Relaxed structures from a DFT study of atomic I adsorbed on Si-terminated TiSi(210) (axes b < c < a)

They can include metastable forms and reference structures, such as a clean host or a free molecule. Learned potentials proposed many of the starting structures, and made any amorphous part.

A slab (ISi32Ti32), relaxed in rev-vdW-DF2 with the first 36 atoms held:
65
Lattice="10.9641 0 0 -4.5495 8.8918 0 0 0 25" pbc="T T F"
Si -0.157 1.901 6
Si 4.657 3.206 6
Si -2.432 6.347 6
Si 2.382 7.652 6
Ti 2.087 3.151 6.142
Ti 6.984 4.295 6.142
Ti -0.188 7.597 6.142
Ti 4.709 8.741 6.142
Ti 1.447 0.019 6.636
Ti 6.344 1.162 6.636
Ti -0.828 4.465 6.636
Ti 4.069 5.608 6.636
Si 3.774 1.107 6.778
Si 8.588 2.413 6.778
Si 1.499 5.553 6.778
Si 6.313 6.859 6.778
Si 8.401 0.67 8.426
Si 2.251 1.975 8.426
Si 6.126 5.116 8.426
Si -0.024 6.421 8.426
Ti -0.319 1.92 8.568
Ti 4.578 3.064 8.568
Ti -2.594 6.366 8.568
Ti 2.303 7.51 8.568
Ti 7.73 3.234 9.062
Ti 1.663 4.377 9.062
Ti 5.455 7.68 9.062
Ti -0.612 8.823 9.062
Si 6.182 1.181 9.204
Si -0.907 4.322 9.204
Si 3.907 5.627 9.204
Si -3.182 8.768 9.204
Si -0.155 0.744 10.852
Si 3.72 3.885 10.852
Si -2.43 5.19 10.852
Si 1.445 8.331 10.852
Ti 8.233 0.687 11.045
Ti 2.175 1.829 11.031
Ti 5.959 5.15 11.017
Ti -0.106 6.27 11.045
Ti 5.319 1.993 11.493
Ti -0.745 3.141 11.5
Ti 3.046 6.445 11.511
Ti -3.022 7.589 11.497
Si 7.628 3.137 11.613
Si 1.516 4.352 11.623
Si -0.758 8.791 11.623
Si 5.356 7.574 11.674
Ti -0.249 0.682 13.342
Ti 3.574 3.927 13.347
Si 6.133 3.887 13.388
Ti -2.53 5.081 13.414
Ti 1.316 8.373 13.356
Si 1.295 2.742 13.524
Si 3.901 8.366 13.543
Si -0.968 7.189 13.552
Ti 2.958 0.867 13.751
Ti 7.862 1.911 13.765
Ti 0.66 5.283 13.765
Ti 5.636 6.349 13.915
Si -3.197 7.802 14.085
Si 5.248 1.854 14.186
Si -0.945 3.202 14.179
Si 2.958 6.291 14.195
I 7.156 5.48 16.134

A slab (ISi32Ti32), relaxed in rev-vdW-DF2 with the first 36 atoms held:
65
Lattice="10.9641 0 0 -4.5495 8.8918 0 0 0 25" pbc="T T F"
Si -0.157 1.901 6
Si 4.657 3.206 6
Si -2.432 6.347 6
Si 2.382 7.652 6
Ti 2.087 3.151 6.142
Ti 6.984 4.295 6.142
Ti -0.188 7.597 6.142
Ti 4.709 8.741 6.142
Ti 1.447 0.019 6.636
Ti 6.344 1.162 6.636
Ti -0.828 4.465 6.636
Ti 4.069 5.608 6.636
Si 3.774 1.107 6.778
Si 8.588 2.413 6.778
Si 1.499 5.553 6.778
Si 6.313 6.859 6.778
Si 8.401 0.67 8.426
Si 2.251 1.975 8.426
Si 6.126 5.116 8.426
Si -0.024 6.421 8.426
Ti -0.319 1.92 8.568
Ti 4.578 3.064 8.568
Ti -2.594 6.366 8.568
Ti 2.303 7.51 8.568
Ti 7.73 3.234 9.062
Ti 1.663 4.377 9.062
Ti 5.455 7.68 9.062
Ti -0.612 8.823 9.062
Si 6.182 1.181 9.204
Si -0.907 4.322 9.204
Si 3.907 5.627 9.204
Si -3.182 8.768 9.204
Si -0.155 0.744 10.852
Si 3.72 3.885 10.852
Si -2.43 5.19 10.852
Si 1.445 8.331 10.852
Ti 8.235 0.688 11.049
Ti 2.172 1.827 11.034
Ti 5.954 5.141 11.019
Ti -0.103 6.27 11.033
Ti 5.319 2.005 11.5
Ti -0.749 3.143 11.512
Ti 3.051 6.448 11.499
Ti -3.013 7.588 11.5
Si 7.622 3.138 11.625
Si 1.519 4.348 11.624
Si -0.755 8.799 11.619
Si 5.365 7.566 11.692
Ti 1.318 8.377 13.349
Ti -0.212 0.652 13.355
Ti 3.582 3.926 13.352
Ti -2.477 5.082 13.353
Si 1.306 2.733 13.534
Si 6.174 3.922 13.478
Si -0.965 7.184 13.519
Si 3.905 8.372 13.53
Ti 2.941 0.836 13.763
Ti 7.864 1.91 13.773
Ti 0.645 5.276 13.761
Ti 5.583 6.34 14.023
Si 2.898 6.31 14.144
Si 5.236 1.857 14.176
Si -0.937 3.185 14.19
Si -3.19 7.674 14.15
I 5.587 5.925 16.641

A slab (ISi32Ti32), relaxed in rev-vdW-DF2 with the first 36 atoms held:
65
Lattice="10.9641 0 0 -4.5495 8.8918 0 0 0 25" pbc="T T F"
Si -0.157 1.901 6
Si 4.657 3.206 6
Si -2.432 6.347 6
Si 2.382 7.652 6
Ti 2.087 3.151 6.142
Ti 6.984 4.295 6.142
Ti -0.188 7.597 6.142
Ti 4.709 8.741 6.142
Ti 1.447 0.019 6.636
Ti 6.344 1.162 6.636
Ti -0.828 4.465 6.636
Ti 4.069 5.608 6.636
Si 3.774 1.107 6.778
Si 8.588 2.413 6.778
Si 1.499 5.553 6.778
Si 6.313 6.859 6.778
Si 8.401 0.67 8.426
Si 2.251 1.975 8.426
Si 6.126 5.116 8.426
Si -0.024 6.421 8.426
Ti -0.319 1.92 8.568
Ti 4.578 3.064 8.568
Ti -2.594 6.366 8.568
Ti 2.303 7.51 8.568
Ti 7.73 3.234 9.062
Ti 1.663 4.377 9.062
Ti 5.455 7.68 9.062
Ti -0.612 8.823 9.062
Si 6.182 1.181 9.204
Si -0.907 4.322 9.204
Si 3.907 5.627 9.204
Si -3.182 8.768 9.204
Si -0.155 0.744 10.852
Si 3.72 3.885 10.852
Si -2.43 5.19 10.852
Si 1.445 8.331 10.852
Ti 8.228 0.699 11.023
Ti 2.17 1.825 11.034
Ti 5.956 5.135 11.035
Ti -0.105 6.269 11.038
Ti 5.323 2.006 11.474
Ti -0.748 3.14 11.505
Ti 3.039 6.442 11.487
Ti -3.019 7.591 11.513
Si 1.511 4.347 11.619
Si 5.353 7.572 11.606
Si -0.749 8.793 11.633
Si 7.632 3.124 11.663
Ti -0.204 0.632 13.349
Ti 3.578 3.946 13.341
Ti -2.481 5.088 13.356
Si 3.931 8.341 13.419
Ti 1.328 8.393 13.427
Si 1.296 2.739 13.521
Si 6.18 3.932 13.513
Si -0.964 7.183 13.553
Ti 2.883 0.813 13.76
Ti 0.657 5.276 13.761
Ti 5.581 6.348 13.767
Ti 7.842 1.877 13.88
Si 5.097 1.912 14.068
Si -0.948 3.185 14.189
Si 2.965 6.295 14.16
Si -3.225 7.619 14.188
I 6.9 0.651 16.201

A slab (ISi32Ti32), relaxed in rev-vdW-DF2 with the first 36 atoms held:
65
Lattice="10.9641 0 0 -4.5495 8.8918 0 0 0 25" pbc="T T F"
Si -0.157 1.901 6
Si 4.657 3.206 6
Si -2.432 6.347 6
Si 2.382 7.652 6
Ti 2.087 3.151 6.142
Ti 6.984 4.295 6.142
Ti -0.188 7.597 6.142
Ti 4.709 8.741 6.142
Ti 1.447 0.019 6.636
Ti 6.344 1.162 6.636
Ti -0.828 4.465 6.636
Ti 4.069 5.608 6.636
Si 3.774 1.107 6.778
Si 8.588 2.413 6.778
Si 1.499 5.553 6.778
Si 6.313 6.859 6.778
Si 8.401 0.67 8.426
Si 2.251 1.975 8.426
Si 6.126 5.116 8.426
Si -0.024 6.421 8.426
Ti -0.319 1.92 8.568
Ti 4.578 3.064 8.568
Ti -2.594 6.366 8.568
Ti 2.303 7.51 8.568
Ti 7.73 3.234 9.062
Ti 1.663 4.377 9.062
Ti 5.455 7.68 9.062
Ti -0.612 8.823 9.062
Si 6.182 1.181 9.204
Si -0.907 4.322 9.204
Si 3.907 5.627 9.204
Si -3.182 8.768 9.204
Si -0.155 0.744 10.852
Si 3.72 3.885 10.852
Si -2.43 5.19 10.852
Si 1.445 8.331 10.852
Ti 8.23 0.704 11.023
Ti 2.187 1.814 11.014
Ti 5.951 5.143 11.037
Ti -0.097 6.261 11.043
Ti 5.318 1.995 11.503
Ti -0.755 3.148 11.488
Ti 3.045 6.46 11.49
Ti -3.017 7.583 11.511
Si 7.61 3.14 11.625
Si 1.52 4.362 11.649
Si 5.35 7.584 11.61
Si -0.749 8.781 11.638
Ti -0.203 0.596 13.348
Si 1.265 2.653 13.371
Ti 3.545 3.906 13.44
Ti -2.478 5.048 13.353
Ti 1.334 8.361 13.353
Si 6.161 3.916 13.528
Si -0.943 7.137 13.53
Si 3.919 8.401 13.478
Ti 2.933 0.808 13.785
Ti 7.856 1.913 13.768
Ti 5.592 6.364 13.759
Ti 0.725 5.215 13.907
Si 2.999 6.375 14.143
Si 5.237 1.821 14.178
Si -0.929 3.135 14.17
Si -3.189 7.601 14.193
I 2.188 4.113 16.16

A slab (ISi32Ti32), relaxed in rev-vdW-DF2 with the first 36 atoms held:
65
Lattice="10.9641 0 0 -4.5495 8.8918 0 0 0 25" pbc="T T F"
Si -0.157 1.901 6
Si 4.657 3.206 6
Si -2.432 6.347 6
Si 2.382 7.652 6
Ti 2.087 3.151 6.142
Ti 6.984 4.295 6.142
Ti -0.188 7.597 6.142
Ti 4.709 8.741 6.142
Ti 1.447 0.019 6.636
Ti 6.344 1.162 6.636
Ti -0.828 4.465 6.636
Ti 4.069 5.608 6.636
Si 3.774 1.107 6.778
Si 8.588 2.413 6.778
Si 1.499 5.553 6.778
Si 6.313 6.859 6.778
Si 8.401 0.67 8.426
Si 2.251 1.975 8.426
Si 6.126 5.116 8.426
Si -0.024 6.421 8.426
Ti -0.319 1.92 8.568
Ti 4.578 3.064 8.568
Ti -2.594 6.366 8.568
Ti 2.303 7.51 8.568
Ti 7.73 3.234 9.062
Ti 1.663 4.377 9.062
Ti 5.455 7.68 9.062
Ti -0.612 8.823 9.062
Si 6.182 1.181 9.204
Si -0.907 4.322 9.204
Si 3.907 5.627 9.204
Si -3.182 8.768 9.204
Si -0.155 0.744 10.852
Si 3.72 3.885 10.852
Si -2.43 5.19 10.852
Si 1.445 8.331 10.852
Ti 8.231 0.692 11.033
Ti 2.169 1.827 11.036
Ti 5.955 5.138 11.038
Ti -0.102 6.266 11.023
Ti 5.322 2.001 11.513
Ti -0.739 3.14 11.473
Ti 3.043 6.447 11.507
Ti -3.027 7.585 11.485
Si 7.625 3.14 11.634
Si 5.343 7.575 11.62
Si -0.759 8.804 11.606
Si 1.516 4.363 11.663
Ti -0.191 0.598 13.341
Ti 1.322 8.364 13.35
Ti 3.606 3.91 13.357
Ti -2.452 5.063 13.426
Si -0.968 7.2 13.421
Si 1.322 2.714 13.517
Si 3.911 8.341 13.522
Si 6.191 3.909 13.552
Ti 2.93 0.812 13.768
Ti 7.825 1.863 13.759
Ti 5.593 6.338 13.762
Ti 0.625 5.261 13.88
Si -0.953 3.021 14.068
Si 5.22 1.826 14.188
Si 2.956 6.266 14.194
Si -3.196 7.615 14.16
I -0.91 5.235 16.209
